Relaxed structures: Ti2Nb2Ru

In Ti2Nb2Ru, every Nb atom was replaced by V, Mn, Zr or Hf. Each began in the structure of Ti2Nb2Ru, and the atoms and the lattice relaxed within its symmetry.

Ti2Nb2Ru (R-3m), relaxed in SCAN+rVV10 (VASP):
{"group": "R-3m", "cell": {"a": 4.593, "c": 13.315}, "sites": [["Nb", "6c", 0, 0, 0.4008], ["Ru", "3a", 0, 0, 0], ["Ti", "6c", 0, 0, 0.1894]]}

Ti2Nb2Ru (R-3m), relaxed in r2SCAN+rVV10 (our DFT code):
{"group": "R-3m", "cell": {"a": 4.589, "c": 13.394}, "sites": [["Nb", "6c", 0, 0, 0.4003], ["Ru", "3a", 0, 0, 0], ["Ti", "6c", 0, 0, 0.189]]}

Ti2Nb2Ru (R-3m), relaxed in WC (SIESTA):
{"group": "R-3m", "cell": {"a": 4.566, "c": 13.392}, "sites": [["Nb", "6c", 0, 0, 0.3997], ["Ru", "3a", 0, 0, 0], ["Ti", "6c", 0, 0, 0.1911]]}

Ti2V2Ru (R-3m), relaxed in PBEsol (our DFT code):
{"group": "R-3m", "cell": {"a": 4.391, "c": 12.618}, "sites": [["Ru", "3a", 0, 0, 0], ["Ti", "6c", 0, 0, 0.1965], ["V", "6c", 0, 0, 0.4053]]}

Ti2V2Ru (R-3m), relaxed in SCAN+rVV10 (VASP):
{"group": "R-3m", "cell": {"a": 4.405, "c": 12.685}, "sites": [["Ru", "3a", 0, 0, 0], ["Ti", "6c", 0, 0, 0.1958], ["V", "6c", 0, 0, 0.4054]]}

Ti2V2Ru (R-3m), relaxed in r2SCAN+rVV10 (our DFT code):
{"group": "R-3m", "cell": {"a": 4.421, "c": 12.667}, "sites": [["Ru", "3a", 0, 0, 0], ["Ti", "6c", 0, 0, 0.1953], ["V", "6c", 0, 0, 0.4056]]}

Ti2V2Ru (R-3m), relaxed in HSE06 (our DFT code):
{"group": "R-3m", "cell": {"a": 4.454, "c": 12.513}, "sites": [["Ru", "3a", 0, 0, 0], ["Ti", "6c", 0, 0, 0.1932], ["V", "6c", 0, 0, 0.4084]]}

Ti2Mn2Ru (R-3m), spin-polarized, relaxed in PBEsol (our DFT code):
{"group": "R-3m", "cell": {"a": 4.26, "c": 12.281}, "sites": [["Mn", "6c", 0, 0, 0.407], ["Ru", "3a", 0, 0, 0], ["Ti", "6c", 0, 0, 0.2071]]}

Ti2Mn2Ru (R-3m), spin-polarized, relaxed in SCAN+rVV10 (VASP) (doubtful):
{"group": "R-3m", "cell": {"a": 4.362, "c": 13.071}, "sites": [["Mn", "6c", 0, 0, 0.3948], ["Ru", "3a", 0, 0, 0], ["Ti", "6c", 0, 0, 0.194]]}

Ti2Mn2Ru (R-3m), spin-polarized, relaxed in r2SCAN+rVV10 (our DFT code) (doubtful):
{"group": "R-3m", "cell": {"a": 4.407, "c": 13.046}, "sites": [["Mn", "6c", 0, 0, 0.3966], ["Ru", "3a", 0, 0, 0], ["Ti", "6c", 0, 0, 0.192]]}

Zr2Ti2Ru (R-3m), relaxed in PBEsol (our DFT code):
{"group": "R-3m", "cell": {"a": 4.625, "c": 14.456}, "sites": [["Ru", "3a", 0, 0, 0], ["Ti", "6c", 0, 0, 0.1772], ["Zr", "6c", 0, 0, 0.3967]]}

Zr2Ti2Ru (R-3m), relaxed in SCAN+rVV10 (VASP):
{"group": "R-3m", "cell": {"a": 4.65, "c": 14.619}, "sites": [["Ru", "3a", 0, 0, 0], ["Ti", "6c", 0, 0, 0.1765], ["Zr", "6c", 0, 0, 0.3969]]}

Zr2Ti2Ru (R-3m), relaxed in r2SCAN+rVV10 (our DFT code):
{"group": "R-3m", "cell": {"a": 4.659, "c": 14.597}, "sites": [["Ru", "3a", 0, 0, 0], ["Ti", "6c", 0, 0, 0.176], ["Zr", "6c", 0, 0, 0.3969]]}

Zr2Ti2Ru (R-3m), relaxed in HSE06 (our DFT code):
{"group": "R-3m", "cell": {"a": 4.668, "c": 14.608}, "sites": [["Ru", "3a", 0, 0, 0], ["Ti", "6c", 0, 0, 0.1745], ["Zr", "6c", 0, 0, 0.3974]]}

Hf2Ti2Ru (R-3m), relaxed in PBEsol (our DFT code):
{"group": "R-3m", "cell": {"a": 4.585, "c": 14.432}, "sites": [["Hf", "6c", 0, 0, 0.3968], ["Ru", "3a", 0, 0, 0], ["Ti", "6c", 0, 0, 0.1775]]}

Hf2Ti2Ru (R-3m), relaxed in SCAN+rVV10 (VASP):
{"group": "R-3m", "cell": {"a": 4.583, "c": 14.471}, "sites": [["Hf", "6c", 0, 0, 0.397], ["Ru", "3a", 0, 0, 0], ["Ti", "6c", 0, 0, 0.178]]}

Hf2Ti2Ru (R-3m), relaxed in r2SCAN+rVV10 (our DFT code):
{"group": "R-3m", "cell": {"a": 4.612, "c": 14.519}, "sites": [["Hf", "6c", 0, 0, 0.397], ["Ru", "3a", 0, 0, 0], ["Ti", "6c", 0, 0, 0.1767]]}

Hf2Ti2Ru (R-3m), relaxed in HISS (our DFT code):
{"group": "R-3m", "cell": {"a": 4.637, "c": 14.499}, "sites": [["Hf", "6c", 0, 0, 0.3974], ["Ru", "3a", 0, 0, 0], ["Ti", "6c", 0, 0, 0.1749]]}

Hf2Ti2Ru (R-3m), relaxed in HSE06 (our DFT code):
{"group": "R-3m", "cell": {"a": 4.639, "c": 14.552}, "sites": [["Hf", "6c", 0, 0, 0.3974], ["Ru", "3a", 0, 0, 0], ["Ti", "6c", 0, 0, 0.1749]]}

Hf2Ti2Ru (R-3m), relaxed in WC (SIESTA):
{"group": "R-3m", "cell": {"a": 4.594, "c": 14.438}, "sites": [["Hf", "6c", 0, 0, 0.3968], ["Ru", "3a", 0, 0, 0], ["Ti", "6c", 0, 0, 0.1781]]}

Hf2Ti2Ru (R-3m), held on the lattice of Ti2Nb2Ru, relaxed in r2SCAN (our DFT code):
{"group": "R-3m", "cell": {"a": 4.608, "c": 13.399}, "sites": [["Hf", "6c", 0, 0, 0.3957], ["Ru", "3a", 0, 0, 0], ["Ti", "6c", 0, 0, 0.1793]]}

Hf2Ti2Ru (R-3m), held on the lattice of Ti2Nb2Ru, relaxed in PBEsol (our DFT code):
{"group": "R-3m", "cell": {"a": 4.553, "c": 13.33}, "sites": [["Hf", "6c", 0, 0, 0.3956], ["Ru", "3a", 0, 0, 0], ["Ti", "6c", 0, 0, 0.181]]}

Hf2Ti2Ru (R-3m), held on the lattice of Ti2Nb2Ru, relaxed in SCAN+rVV10 (VASP):
{"group": "R-3m", "cell": {"a": 4.593, "c": 13.316}, "sites": [["Hf", "6c", 0, 0, 0.3959], ["Ru", "3a", 0, 0, 0], ["Ti", "6c", 0, 0, 0.1803]]}

Hf2Ti2Ru (R-3m), held on the lattice of Ti2Nb2Ru, relaxed in r2SCAN+rVV10 (our DFT code):
{"group": "R-3m", "cell": {"a": 4.589, "c": 13.396}, "sites": [["Hf", "6c", 0, 0, 0.3957], ["Ru", "3a", 0, 0, 0], ["Ti", "6c", 0, 0, 0.1796]]}

Hf2Ti2Ru (R-3m), held on the lattice of Ti2Nb2Ru, relaxed in HSE06 (our DFT code):
{"group": "R-3m", "cell": {"a": 4.616, "c": 13.271}, "sites": [["Hf", "6c", 0, 0, 0.3957], ["Ru", "3a", 0, 0, 0], ["Ti", "6c", 0, 0, 0.1779]]}
